Relaxed surfaces of Nb4Tc2O17 (P321)

Miller indices refer to the conventional cell with roughly a = 5.5 Å, c = 13.3 Å. A slab's termination, or an adsorbate's site, needn't be the most stable one. Unless it was free, the lattice is the bulk crystal's, which may come from another functional.

A (0001) slab (4 Nb, 17 O and 2 Tc atoms), relaxed in r2SCAN:
23
Lattice="5.534 0 0 -2.767 4.7926 0 0 0 28.6111" pbc="T T F"
O 0 3.195 7.438
Tc 0 3.195 9.11
O -0.289 1.586 9.665
O 1.538 3.749 9.665
O -1.249 4.25 9.665
Nb 0 0 11.26
O 3.976 0.544 12.024
O 1.25 1.077 12.024
O 3.075 3.172 12.024
Nb 2.767 1.598 13.309
O 2.459 0 14.306
O -1.229 2.129 14.306
O 1.538 2.663 14.306
Nb 0 3.195 15.302
O 0.308 1.621 16.587
O -1.517 3.716 16.587
O 1.209 4.249 16.587
Nb 0 0 17.351
O 1.518 0.543 18.947
O 4.305 1.043 18.947
O 2.478 3.207 18.947
Tc 2.767 1.598 19.501
O 2.767 1.598 21.173
